Relaxed structures from a DFT study of an adatom of Al on free-standing monolayer 1T-PtSe2

They can include metastable forms and reference structures, such as a clean host or a free molecule. Learned potentials proposed many of the starting structures, and made any amorphous part.

A slab (AlPt25Se50, net moment 1 μB), relaxed in HSE06:
76
Lattice="18.4601 0 0 -9.23 15.9869 0 0 0 19" pbc="T T F"
Se 16.295 1.25 7.664
Se 9.201 1.072 7.886
Se 12.863 1.071 7.855
Se 0.014 4.23 7.932
Se 7.342 4.263 7.912
Se 11.017 4.297 7.85
Se 14.735 4.313 7.855
Se 1.851 7.449 7.918
Se -1.84 7.462 7.911
Se 5.528 7.467 7.918
Se 9.21 7.498 7.912
Se 12.903 7.484 7.886
Se 0.01 10.653 7.931
Se 3.705 10.66 7.918
Se 1.848 13.85 7.911
Se 5.574 13.861 7.932
Se 5.47 1.027 8.015
Se 3.672 4.229 7.964
Se -3.681 10.677 7.979
Se 7.404 10.693 7.964
Se 11.076 10.737 8.015
Se -1.856 13.837 7.979
Se 1.905 0.971 8.084
Se -5.518 13.844 8.131
Se 9.342 13.852 8.084
Pt 18.303 0.091 9.048
Pt 12.876 3.224 9.131
Pt 11.056 0.009 9.19
Pt 14.695 0.056 9.169
Pt 9.207 3.207 9.188
Pt 16.529 3.234 9.169
Pt 0.001 6.381 9.216
Pt 3.69 6.387 9.229
Pt 7.373 6.402 9.213
Pt 11.056 6.41 9.188
Pt 14.75 6.408 9.19
Pt -1.827 9.578 9.24
Pt 1.859 9.585 9.221
Pt 5.544 9.598 9.229
Pt 0.022 12.78 9.24
Pt 3.705 12.796 9.216
Pt 1.86 3.17 9.284
Pt 5.528 3.19 9.266
Pt -5.527 9.586 9.253
Pt 9.231 9.605 9.266
Pt -3.647 12.764 9.349
Pt 7.415 12.792 9.284
Pt -1.835 15.981 9.253
Pt -7.321 12.758 9.461
Pt -5.479 15.949 9.461
Se 14.689 2.177 10.448
Se 7.402 2.137 10.538
Se -0.067 2.172 10.545
Se 11.063 2.153 10.467
Se 1.841 5.334 10.536
Se 5.545 5.337 10.535
Se 9.224 5.333 10.499
Se 12.897 5.33 10.467
Se -1.87 5.35 10.516
Se -3.681 8.508 10.533
Se 0.019 8.507 10.523
Se 3.702 8.521 10.521
Se 7.381 8.517 10.535
Se 11.08 8.508 10.538
Se 1.873 11.718 10.523
Se 5.532 11.726 10.536
Se 0.021 14.921 10.533
Se 3.662 14.932 10.516
Se 7.316 14.959 10.545
Se 3.707 2.165 10.644
Se -1.775 11.683 10.583
Se 9.21 11.695 10.644
Se -5.452 11.627 10.67
Se -3.565 14.896 10.67
Se -6.778 14.572 11.142
Al -8.838 15.761 11.336

A slab (AlPt25Se50, net moment 1 μB), relaxed in HSE06:
76
Lattice="18.4601 0 0 -9.23 15.9869 0 0 0 19" pbc="T T F"
Se 12.81 1.13 7.241
Se 5.515 1.066 7.348
Se 9.209 1.07 7.304
Se 7.367 4.271 7.308
Se 11.058 4.277 7.287
Se 14.784 4.254 7.331
Se -1.833 7.458 7.34
Se 5.527 7.473 7.336
Se 9.218 7.467 7.304
Se 12.925 7.465 7.312
Se -3.685 10.666 7.34
Se 0.007 10.657 7.346
Se -1.851 13.855 7.344
Se 1.859 13.851 7.34
Se 16.651 1.037 7.411
Se 1.831 1.057 7.408
Se 0.006 4.247 7.383
Se 3.671 4.261 7.359
Se 1.841 7.461 7.355
Se 3.695 10.663 7.358
Se 7.381 10.69 7.369
Se 11.075 10.676 7.352
Se -5.545 13.866 7.386
Se 5.581 13.853 7.41
Se 9.232 13.869 7.426
Pt 7.379 0.005 8.635
Pt 11.062 0.013 8.611
Pt 14.743 0.021 8.644
Pt 5.539 3.205 8.638
Pt 9.221 3.206 8.601
Pt 12.899 3.212 8.599
Pt 7.381 6.399 8.62
Pt 11.07 6.4 8.606
Pt 14.765 6.394 8.624
Pt -5.534 9.588 8.632
Pt -1.842 9.592 8.642
Pt 9.234 9.584 8.639
Pt 0.005 12.794 8.641
Pt 0.01 0 8.746
Pt 3.712 0.012 8.696
Pt 1.856 3.2 8.696
Pt 16.594 3.195 8.674
Pt -0.002 6.394 8.662
Pt 3.691 6.4 8.651
Pt 1.847 9.596 8.655
Pt 5.539 9.597 8.656
Pt -3.685 12.788 8.661
Pt 3.697 12.797 8.664
Pt 7.406 12.77 8.729
Pt 11.081 12.77 8.693
Se 7.392 2.143 9.925
Se 11.062 2.148 9.899
Se 14.707 2.146 9.929
Se 5.549 5.334 9.939
Se 9.231 5.333 9.907
Se 12.91 5.337 9.918
Se -3.697 8.52 9.93
Se 7.394 8.517 9.94
Se 11.081 8.518 9.931
Se -1.837 11.721 9.948
Se -0.002 14.931 9.933
Se 3.667 14.955 9.926
Se 3.724 2.148 9.985
Se -0.01 2.17 10.035
Se -1.867 5.34 9.954
Se 1.853 5.344 9.972
Se -0.004 8.53 9.954
Se 3.697 8.528 9.953
Se -5.52 11.699 9.965
Se 1.84 11.73 9.953
Se 5.528 11.714 9.984
Se 9.256 11.674 9.999
Se -3.669 14.917 9.974
Se -7.336 14.884 10.05
Se 7.473 14.851 10.148
Al 9.266 15.839 11.759

A slab (AlPt25Se50, charge -1, net moment 2 μB), relaxed in HSE06:
76
Lattice="18.4601 0 0 -9.23 15.9869 0 0 0 19" pbc="T T F"
Se 9.181 1.05 7.748
Se 12.706 1.146 7.666
Se 7.319 4.287 7.749
Se 11.019 4.292 7.691
Se 9.171 7.459 7.737
Se 5.514 1.074 7.796
Se 3.728 4.325 7.818
Se 12.925 7.448 7.758
Se -3.662 10.628 7.819
Se 11.082 10.638 7.826
Se -1.827 13.832 7.814
Se 14.82 4.23 7.873
Se -1.815 7.429 7.887
Se 1.815 7.436 7.939
Se 5.487 7.509 7.874
Se 0.029 10.636 7.876
Se -5.536 13.821 7.864
Se 1.899 13.829 7.895
Se 3.712 10.696 7.971
Se 7.336 10.733 7.953
Se 9.236 13.681 7.977
Se 1.755 1.041 8.054
Se -0.067 4.164 8.121
Se 16.678 1.022 8.236
Se 5.653 13.945 8.218
Pt 9.184 3.207 9.015
Pt 11.039 6.397 9.026
Pt 11.017 0.014 9.109
Pt 5.521 3.201 9.108
Pt 12.823 3.236 9.052
Pt 7.354 6.396 9.092
Pt 14.749 6.396 9.132
Pt 9.233 9.554 9.113
Pt 12.939 9.557 9.101
Pt -3.661 12.76 9.129
Pt -1.859 15.981 9.089
Pt 3.679 6.388 9.2
Pt -1.833 9.576 9.16
Pt 1.848 9.589 9.221
Pt -7.321 12.712 9.22
Pt 0.013 12.782 9.155
Pt -5.497 15.958 9.174
Pt 14.612 0.128 9.339
Pt 1.851 3.169 9.288
Pt -0.016 6.377 9.27
Pt 5.53 9.599 9.251
Pt 3.708 12.815 9.303
Pt 16.51 3.237 9.442
Pt 7.462 12.72 9.439
Pt -9.07 15.84 9.494
Se 10.995 2.17 10.339
Se 9.214 5.32 10.335
Se 7.384 2.132 10.368
Se 5.553 5.314 10.441
Se 12.849 5.359 10.375
Se -3.702 8.516 10.433
Se 11.082 8.482 10.376
Se -1.833 11.713 10.446
Se -3.642 14.886 10.436
Se -0.038 14.925 10.433
Se 3.745 2.106 10.477
Se 1.863 5.308 10.547
Se -0.01 8.543 10.513
Se 3.681 8.507 10.537
Se 7.414 8.486 10.454
Se -5.452 11.647 10.461
Se 1.818 11.726 10.513
Se 3.559 14.996 10.536
Se 14.491 2.3 10.614
Se -1.932 5.425 10.571
Se 9.361 11.551 10.556
Se 5.519 11.691 10.649
Se -7.169 14.802 10.581
Al 16.473 0.465 10.776
Se 8.154 14.36 11.212
Se -0.582 2.258 11.334

A slab (AlPt25Se50, charge -1), relaxed in HSE06:
76
Lattice="18.4601 0 0 -9.23 15.9869 0 0 0 19" pbc="T T F"
Se 12.679 1.172 7.713
Se 3.942 4.451 7.66
Se 5.488 1.066 7.845
Se 9.167 1.064 7.806
Se 7.37 4.305 7.783
Se 11.054 4.299 7.797
Se 9.223 7.488 7.826
Se -1.837 7.432 7.936
Se 1.824 7.447 7.921
Se 5.542 7.543 7.879
Se 12.951 7.454 7.883
Se -3.674 10.639 7.917
Se 0.009 10.638 7.911
Se -1.855 13.832 7.878
Se 1.878 13.83 7.923
Se 14.825 4.22 7.973
Se 3.72 10.698 7.986
Se 11.098 10.681 7.961
Se 7.379 10.759 8.016
Se -5.555 13.822 7.975
Se 1.706 1.024 8.12
Se -0.065 4.151 8.096
Se 16.636 0.966 8.235
Se 5.647 13.921 8.248
Se 9.26 13.851 8.194
Pt 7.354 0.004 9.141
Pt 5.539 3.223 9.108
Pt 9.201 3.214 9.086
Pt 12.829 3.228 9.148
Pt 7.378 6.412 9.129
Pt 11.061 6.4 9.134
Pt 10.999 0.014 9.152
Pt 3.712 6.412 9.164
Pt 14.771 6.378 9.23
Pt -5.513 9.568 9.22
Pt -1.83 9.573 9.222
Pt 1.851 9.586 9.228
Pt 9.248 9.575 9.216
Pt -3.669 12.771 9.225
Pt 0.001 12.782 9.197
Pt -5.525 15.984 9.246
Pt 14.576 0.105 9.327
Pt 1.855 3.183 9.25
Pt 0.006 6.366 9.257
Pt 5.546 9.617 9.277
Pt 3.693 12.806 9.326
Pt 16.561 3.177 9.446
Pt -7.323 12.747 9.366
Pt 7.448 12.736 9.521
Pt -9.159 15.883 9.603
Se 7.378 2.142 10.418
Se 11 2.147 10.423
Se 5.554 5.33 10.424
Se 9.213 5.323 10.409
Se 3.738 2.179 10.46
Se 1.914 5.307 10.476
Se 12.87 5.343 10.488
Se -3.68 8.506 10.521
Se 0.016 8.518 10.526
Se 3.689 8.517 10.539
Se 7.405 8.496 10.507
Se 11.086 8.486 10.491
Se -1.823 11.712 10.514
Se 1.813 11.717 10.537
Se -3.658 14.918 10.505
Se -0.05 14.925 10.477
Se -1.858 5.367 10.597
Se -5.451 11.661 10.577
Se 3.542 14.984 10.562
Se 14.559 2.27 10.731
Se 9.337 11.572 10.676
Se 5.498 11.701 10.692
Se -7.197 14.871 10.704
Al 16.269 0.434 10.941
Se -0.346 1.969 11.066
Se 8.05 14.375 11.34

A slab (AlPt25Se50, net moment 1 μB), relaxed in HSE06:
76
Lattice="18.4601 0 0 -9.23 15.9869 0 0 0 19" pbc="T T F"
Se 12.68 1.162 7.696
Se 5.487 1.063 7.844
Se 9.159 1.056 7.792
Se 3.754 4.335 7.803
Se 7.342 4.294 7.782
Se 11.057 4.285 7.782
Se 9.209 7.48 7.806
Se 14.83 4.221 7.945
Se -1.831 7.432 7.922
Se 1.82 7.448 7.922
Se 5.519 7.525 7.877
Se 12.947 7.45 7.856
Se -3.672 10.639 7.901
Se 0.012 10.638 7.909
Se 11.093 10.678 7.933
Se -1.851 13.832 7.875
Se 1.876 13.829 7.918
Se 3.711 10.697 7.975
Se 7.369 10.762 7.999
Se -5.55 13.825 7.959
Se 1.723 1.02 8.088
Se -0.059 4.167 8.069
Se 16.639 0.971 8.206
Se 5.643 13.924 8.227
Se 9.265 13.858 8.168
Pt 7.353 0 9.14
Pt 10.996 0.014 9.139
Pt 5.526 3.213 9.124
Pt 9.188 3.211 9.068
Pt 12.835 3.225 9.129
Pt 7.37 6.407 9.123
Pt 11.056 6.396 9.108
Pt 1.873 3.192 9.241
Pt 3.697 6.402 9.18
Pt 14.767 6.38 9.205
Pt -5.517 9.564 9.194
Pt -1.834 9.573 9.211
Pt 1.848 9.587 9.228
Pt 9.243 9.57 9.191
Pt -3.669 12.766 9.213
Pt 0.001 12.781 9.194
Pt -5.523 15.972 9.24
Pt 14.566 0.111 9.292
Pt -0.002 6.371 9.255
Pt 5.539 9.61 9.261
Pt -7.323 12.741 9.34
Pt 3.694 12.806 9.314
Pt 16.564 3.184 9.421
Pt 7.452 12.742 9.499
Pt -9.145 15.886 9.581
Se 7.374 2.147 10.406
Se 10.992 2.158 10.394
Se 5.555 5.33 10.446
Se 9.211 5.324 10.394
Se 3.731 2.149 10.494
Se 1.885 5.313 10.514
Se 12.867 5.347 10.463
Se -3.689 8.503 10.5
Se 0.008 8.519 10.525
Se 3.693 8.508 10.526
Se 7.405 8.493 10.492
Se 11.08 8.482 10.462
Se -1.828 11.709 10.506
Se 1.817 11.717 10.533
Se -3.661 14.91 10.501
Se -0.05 14.927 10.473
Se 3.545 14.988 10.544
Se -1.871 5.369 10.583
Se 9.339 11.566 10.648
Se -5.457 11.654 10.555
Se 14.566 2.293 10.697
Se 5.508 11.689 10.664
Se -7.197 14.857 10.691
Al 16.269 0.417 10.876
Se -0.376 1.964 11.082
Se 8.079 14.38 11.304

A slab (AlPt25Se50, charge -2, net moment 1 μB), relaxed in HSE06:
76
Lattice="18.4601 0 0 -9.23 15.9869 0 0 0 19" pbc="T T F"
Se 12.752 1.133 7.648
Se 16.346 1.221 7.571
Se 14.627 4.376 7.649
Se 10.975 4.322 7.728
Se 9.189 1.088 7.773
Se 7.332 4.283 7.835
Se -1.828 7.449 7.806
Se 9.187 7.496 7.835
Se 12.883 7.485 7.773
Se 0.025 10.644 7.826
Se 1.866 13.846 7.806
Se 5.481 1.05 7.926
Se 0.051 4.2 7.878
Se 3.668 4.232 7.914
Se 1.864 7.44 7.851
Se 5.522 7.47 7.867
Se -3.682 10.67 7.873
Se 3.719 10.653 7.851
Se 7.4 10.696 7.914
Se 11.062 10.715 7.925
Se -1.851 13.841 7.873
Se 5.619 13.843 7.879
Se -5.517 13.844 8.05
Se 1.899 0.972 8.061
Se 9.339 13.857 8.061
Pt 14.686 0.066 9.02
Pt 12.859 3.234 8.985
Pt 16.516 3.236 9.02
Pt 11.051 0.017 9.065
Pt 18.313 0.086 9.064
Pt 9.197 3.212 9.09
Pt 0.001 6.366 9.132
Pt 11.047 6.416 9.091
Pt 14.741 6.409 9.065
Pt -1.822 9.571 9.13
Pt 1.862 9.584 9.141
Pt 0.03 12.78 9.13
Pt 3.718 12.804 9.132
Pt 5.525 3.188 9.207
Pt 3.686 6.385 9.181
Pt 7.366 6.406 9.154
Pt -5.526 9.587 9.157
Pt 5.544 9.603 9.181
Pt 9.232 9.609 9.207
Pt -3.637 12.758 9.246
Pt -1.835 15.979 9.157
Pt 1.871 3.155 9.263
Pt 7.433 12.79 9.264
Pt -7.307 12.741 9.382
Pt -5.458 15.944 9.382
Se 11.064 2.151 10.342
Se 14.662 2.193 10.283
Se 12.9 5.331 10.342
Se -1.896 5.327 10.378
Se 9.228 5.331 10.413
Se -3.67 8.503 10.427
Se 0.01 8.506 10.429
Se 1.868 11.726 10.429
Se 0.032 14.914 10.427
Se 3.669 14.967 10.377
Se -0.048 2.136 10.537
Se 7.41 2.119 10.457
Se 1.829 5.34 10.487
Se 5.542 5.333 10.483
Se 3.691 8.528 10.466
Se 7.383 8.521 10.483
Se 11.1 8.511 10.456
Se -1.764 11.677 10.471
Se 5.521 11.734 10.487
Se 7.359 14.959 10.539
Se 3.726 2.136 10.602
Se -5.426 11.627 10.585
Se 9.244 11.693 10.602
Se -3.552 14.872 10.585
Se -6.786 14.575 11.033
Al -8.844 15.765 11.429

A slab (AlPt25Se50, charge -2, net moment 1 μB), relaxed in HSE06:
76
Lattice="18.4601 0 0 -9.23 15.9869 0 0 0 19" pbc="T T F"
Se 4.014 4.512 7.535
Se 5.5 1.072 7.735
Se 9.186 1.054 7.704
Se 12.712 1.146 7.655
Se 7.352 4.297 7.679
Se 11.029 4.299 7.658
Se 12.937 7.446 7.744
Se 9.195 7.476 7.698
Se 5.508 7.539 7.815
Se -3.666 10.624 7.792
Se 0.021 10.629 7.835
Se 11.085 10.647 7.813
Se -5.55 13.816 7.84
Se -1.836 13.824 7.765
Se 14.832 4.215 7.892
Se -1.823 7.419 7.873
Se 1.807 7.429 7.894
Se 3.718 10.696 7.944
Se 7.342 10.745 7.939
Se 1.898 13.824 7.858
Se 9.226 13.687 7.989
Se 1.709 1.038 8.081
Se -0.091 4.124 8.165
Se 5.655 13.945 8.226
Se 16.67 1.017 8.296
Pt 5.542 3.22 9.007
Pt 9.192 3.209 8.973
Pt 12.813 3.232 9.043
Pt 7.364 6.403 9.027
Pt 11.045 6.4 9
Pt -1.866 15.984 9.03
Pt 11.009 0.009 9.077
Pt 3.704 6.404 9.114
Pt 14.753 6.391 9.131
Pt -5.518 9.558 9.083
Pt -1.833 9.572 9.132
Pt 9.238 9.559 9.093
Pt -3.664 12.762 9.095
Pt 0.006 12.778 9.111
Pt -5.505 15.971 9.137
Pt -0.008 6.364 9.249
Pt 1.846 9.583 9.178
Pt 5.535 9.606 9.227
Pt -7.322 12.718 9.214
Pt 1.809 3.142 9.302
Pt 3.699 12.81 9.284
Pt 14.599 0.118 9.366
Pt 7.456 12.715 9.447
Pt 16.486 3.224 9.502
Pt -9.09 15.826 9.534
Se 7.378 2.126 10.317
Se 10.99 2.152 10.326
Se 5.56 5.315 10.344
Se 9.21 5.318 10.287
Se 3.76 2.15 10.38
Se 12.841 5.355 10.364
Se -3.698 8.52 10.417
Se 7.413 8.48 10.416
Se 11.084 8.482 10.358
Se -5.446 11.651 10.441
Se -1.833 11.716 10.41
Se -3.638 14.895 10.388
Se -0.052 14.923 10.384
Se 1.912 5.295 10.457
Se -0.002 8.544 10.478
Se 3.674 8.51 10.504
Se 1.804 11.72 10.476
Se 3.528 14.982 10.528
Se 14.44 2.284 10.636
Se -1.925 5.436 10.578
Se 9.361 11.546 10.552
Se -7.155 14.81 10.574
Se 5.501 11.702 10.653
Al 16.437 0.432 10.836
Se 8.131 14.33 11.254
Se -0.706 2.24 11.465

A slab (AlPt25Se50, charge +2, net moment 1 μB), relaxed in rev-vdW-DF2:
76
Lattice="18.5935 0 0 -9.2967 16.1024 0 0 0 19" pbc="T T F"
Se 5.552 1.049 7.947
Se 9.324 1.049 7.947
Se 3.683 4.273 7.93
Se 7.438 4.281 7.871
Se 11.192 4.273 7.93
Se 1.825 7.504 7.947
Se 5.567 7.521 7.871
Se 9.309 7.521 7.871
Se 13.051 7.504 7.947
Se 3.711 10.771 7.947
Se 7.438 10.777 7.929
Se 11.165 10.771 7.947
Se -1.859 7.51 8.011
Se -3.708 10.741 7.978
Se -0.01 10.741 7.978
Se -1.859 13.944 7.978
Se -5.582 13.958 8.011
Se 1.863 13.958 8.01
Se 1.777 1.024 8.136
Se 13.098 1.023 8.136
Se -0.085 4.248 8.137
Se 14.96 4.248 8.136
Se 5.576 14.053 8.136
Se 9.299 14.052 8.136
Se 16.734 1.074 8.333
Pt 5.579 3.226 9.229
Pt 9.297 3.226 9.229
Pt 3.723 6.439 9.229
Pt 7.438 6.441 9.189
Pt 11.152 6.439 9.229
Pt 5.582 9.659 9.229
Pt 9.293 9.659 9.229
Pt 7.438 0.002 9.275
Pt 1.879 3.232 9.342
Pt 12.996 3.232 9.342
Pt -3.721 6.457 9.348
Pt 0.003 6.456 9.348
Pt -1.859 9.668 9.316
Pt 1.862 9.66 9.275
Pt 13.014 9.661 9.275
Pt -7.425 12.873 9.348
Pt -3.713 12.879 9.316
Pt -0.005 12.879 9.316
Pt 3.707 12.872 9.348
Pt 7.438 12.86 9.341
Pt -5.563 16.097 9.348
Pt 1.845 16.097 9.348
Pt -1.859 3.297 9.62
Pt -9.23 16.064 9.62
Pt 5.512 16.064 9.619
Se 5.599 5.379 10.538
Se 9.277 5.379 10.538
Se 7.438 8.565 10.538
Se 3.766 2.179 10.633
Se 7.438 2.178 10.557
Se 11.109 2.178 10.633
Se 1.91 5.393 10.633
Se 12.965 5.392 10.633
Se -3.74 8.608 10.633
Se 0.022 8.608 10.633
Se 3.746 8.573 10.557
Se 11.129 8.573 10.557
Se -5.572 11.78 10.633
Se -1.859 11.809 10.644
Se 1.853 11.78 10.633
Se 5.582 11.752 10.633
Se 9.293 11.753 10.633
Se -3.691 15.038 10.633
Se -0.028 15.038 10.633
Se -1.859 5.496 10.775
Se -7.326 14.965 10.775
Se 3.608 14.965 10.775
Al 16.734 1.074 11.068
Se 0.176 2.249 11.129
Se 14.699 2.248 11.128
Se 7.437 14.826 11.128

A slab (AlPt25Se50, charge +1), relaxed in rev-vdW-DF2:
76
Lattice="18.5935 0 0 -9.2967 16.1024 0 0 0 19" pbc="T T F"
Se 5.56 1.06 7.311
Se 9.297 1.064 7.281
Se 13.034 1.06 7.31
Se 0 4.28 7.35
Se 3.698 4.285 7.312
Se 7.435 4.292 7.264
Se 11.159 4.292 7.264
Se 14.896 4.284 7.311
Se -1.849 7.514 7.314
Se 1.85 7.514 7.315
Se 5.57 7.519 7.282
Se 9.297 7.518 7.264
Se 13.024 7.519 7.281
Se -3.714 10.743 7.314
Se 0.001 10.735 7.319
Se 3.715 10.744 7.315
Se 7.435 10.757 7.31
Se 11.159 10.758 7.311
Se -1.864 13.947 7.314
Se 1.866 13.947 7.315
Se -5.59 13.962 7.349
Se 5.59 13.962 7.349
Se 1.843 1.063 7.37
Se 16.752 1.064 7.369
Se 9.297 13.975 7.371
Pt 7.44 0.002 8.624
Pt 11.154 0.002 8.623
Pt 5.585 3.224 8.613
Pt 9.297 3.222 8.593
Pt 13.009 3.224 8.613
Pt 3.722 6.442 8.624
Pt 7.438 6.44 8.594
Pt 11.155 6.44 8.593
Pt 14.872 6.442 8.624
Pt -1.859 9.661 8.641
Pt 1.86 9.661 8.641
Pt 5.579 9.659 8.624
Pt 9.297 9.654 8.613
Pt 13.015 9.658 8.624
Pt 0.001 12.882 8.64
Pt 0 0 8.717
Pt 3.733 0.014 8.676
Pt 14.861 0.014 8.675
Pt 1.879 3.226 8.677
Pt 16.715 3.225 8.677
Pt 0 6.442 8.654
Pt -3.717 12.881 8.654
Pt 3.718 12.881 8.655
Pt 7.443 12.862 8.676
Pt 11.152 12.862 8.677
Se 7.448 2.16 9.934
Se 11.147 2.16 9.934
Se 5.594 5.369 9.934
Se 9.297 5.367 9.916
Se 12.999 5.369 9.933
Se 7.444 8.573 9.934
Se 11.15 8.573 9.934
Se 3.757 2.168 9.99
Se 14.837 2.168 9.99
Se -1.875 5.382 9.978
Se 1.876 5.382 9.979
Se -3.729 8.582 9.95
Se 0 8.59 9.969
Se 3.73 8.582 9.951
Se -5.572 11.787 9.979
Se -1.857 11.807 9.969
Se 1.857 11.807 9.97
Se 5.574 11.787 9.98
Se 9.297 11.764 9.991
Se -3.698 15.035 9.978
Se 0.001 15.041 9.95
Se 3.699 15.036 9.979
Se 0 2.193 10.051
Se -7.396 15.005 10.051
Se 7.396 15.004 10.051
Al -0.001 -0.001 11.736

A slab (AlPt25Se50, net moment 1 μB), relaxed in rev-vdW-DF2:
76
Lattice="18.5935 0 0 -9.2967 16.1024 0 0 0 19" pbc="T T F"
Se 12.803 1.164 7.687
Se 5.54 1.078 7.834
Se 9.238 1.07 7.783
Se 3.734 4.335 7.843
Se 7.385 4.325 7.784
Se 11.117 4.33 7.754
Se 9.267 7.531 7.793
Se 13.039 7.509 7.83
Se 14.934 4.261 7.91
Se -1.835 7.495 7.898
Se 1.843 7.508 7.912
Se 5.554 7.569 7.875
Se -3.69 10.721 7.879
Se 0.023 10.725 7.895
Se 11.175 10.752 7.909
Se -5.578 13.931 7.933
Se -1.851 13.94 7.86
Se 1.903 13.938 7.905
Se 1.759 1.04 8.048
Se -0.039 4.216 8.028
Se 3.746 10.781 7.964
Se 7.424 10.833 7.98
Se 16.77 0.989 8.148
Se 9.338 13.946 8.131
Se 5.699 14.031 8.204
Pt 9.26 3.239 9.082
Pt 12.936 3.259 9.119
Pt 11.136 6.448 9.111
Pt 7.421 6.453 9.144
Pt 7.417 0.005 9.153
Pt 11.099 0.02 9.153
Pt 5.556 3.232 9.156
Pt 3.716 6.443 9.208
Pt 14.877 6.432 9.197
Pt -5.552 9.636 9.193
Pt -1.84 9.649 9.214
Pt 9.312 9.642 9.197
Pt 1.87 9.664 9.239
Pt -3.686 12.863 9.215
Pt 0.014 12.882 9.203
Pt -5.555 16.089 9.243
Pt 14.701 0.119 9.289
Pt 1.872 3.209 9.271
Pt 0.002 6.426 9.257
Pt 5.584 9.681 9.273
Pt -7.369 12.834 9.334
Pt 3.736 12.907 9.321
Pt 16.702 3.221 9.386
Pt 7.515 12.835 9.495
Pt -9.195 16.008 9.545
Se 7.431 2.166 10.446
Se 11.088 2.185 10.425
Se 9.284 5.367 10.43
Se 3.75 2.151 10.547
Se 5.592 5.368 10.499
Se 12.966 5.387 10.477
Se 11.168 8.546 10.489
Se -3.71 8.568 10.522
Se 7.463 8.56 10.528
Se -1.833 11.799 10.534
Se -3.681 15.02 10.53
Se -0.031 15.044 10.504
Se -1.883 5.409 10.597
Se 1.884 5.354 10.565
Se 0.011 8.586 10.554
Se 3.724 8.571 10.562
Se -5.489 11.742 10.577
Se 1.845 11.812 10.565
Se 3.605 15.111 10.573
Se 14.704 2.314 10.708
Se 9.423 11.658 10.678
Se 5.559 11.781 10.694
Se -7.247 14.96 10.71
Al 16.442 0.464 10.886
Se -0.256 2.044 11.004
Se 8.162 14.495 11.313

A slab (AlPt25Se50, charge -1), relaxed in r2SCAN+rVV10:
76
Lattice="18.4222 0 0 -9.2111 15.9541 0 0 0 19" pbc="T T F"
Se 12.661 1.165 7.684
Se 10.977 4.306 7.745
Se 5.476 1.063 7.839
Se 9.145 1.056 7.791
Se 3.766 4.336 7.776
Se 7.321 4.286 7.785
Se 12.91 7.432 7.848
Se 9.174 7.455 7.804
Se 14.785 4.204 7.933
Se -1.833 7.417 7.906
Se 1.818 7.43 7.91
Se 5.506 7.5 7.876
Se -3.669 10.615 7.888
Se 0.01 10.617 7.894
Se 11.062 10.648 7.927
Se -5.542 13.794 7.948
Se -1.849 13.804 7.863
Se 1.875 13.802 7.903
Se -0.058 4.161 8.042
Se 3.705 10.671 7.965
Se 7.352 10.712 7.98
Se 1.725 1.018 8.069
Se 16.604 0.966 8.185
Se 9.233 13.81 8.15
Se 5.634 13.896 8.206
Pt 9.173 3.202 9.091
Pt 12.794 3.228 9.113
Pt 11.025 6.383 9.127
Pt 7.34 0 9.154
Pt 10.989 0.013 9.153
Pt 5.498 3.197 9.152
Pt 3.676 6.381 9.201
Pt 7.346 6.388 9.151
Pt 14.731 6.361 9.212
Pt -5.51 9.542 9.206
Pt 9.218 9.548 9.212
Pt -1.832 9.552 9.218
Pt 1.843 9.567 9.236
Pt -3.664 12.739 9.223
Pt 0.002 12.756 9.202
Pt 14.568 0.101 9.32
Pt 1.85 3.177 9.259
Pt -0.005 6.357 9.258
Pt 5.525 9.589 9.277
Pt -7.316 12.713 9.35
Pt 3.689 12.781 9.319
Pt -5.514 15.937 9.253
Pt 16.543 3.182 9.411
Pt 7.428 12.7 9.492
Pt -9.127 15.856 9.562
Se 10.979 2.151 10.43
Se 9.19 5.308 10.437
Se 3.708 2.14 10.53
Se 7.355 2.135 10.452
Se 1.871 5.296 10.543
Se 5.527 5.31 10.487
Se 12.836 5.322 10.483
Se -3.682 8.484 10.531
Se 7.383 8.477 10.535
Se 11.059 8.462 10.505
Se -1.824 11.684 10.535
Se -3.652 14.876 10.535
Se -0.04 14.896 10.503
Se -1.869 5.358 10.607
Se 0.005 8.5 10.552
Se 3.676 8.49 10.565
Se -5.447 11.628 10.587
Se 1.814 11.695 10.561
Se 3.557 14.959 10.575
Se 14.564 2.256 10.747
Se 9.316 11.548 10.686
Se 5.489 11.67 10.697
Se -7.19 14.823 10.718
Al 16.284 0.508 10.944
Se -0.197 2.039 10.972
Se 8.017 14.372 11.316
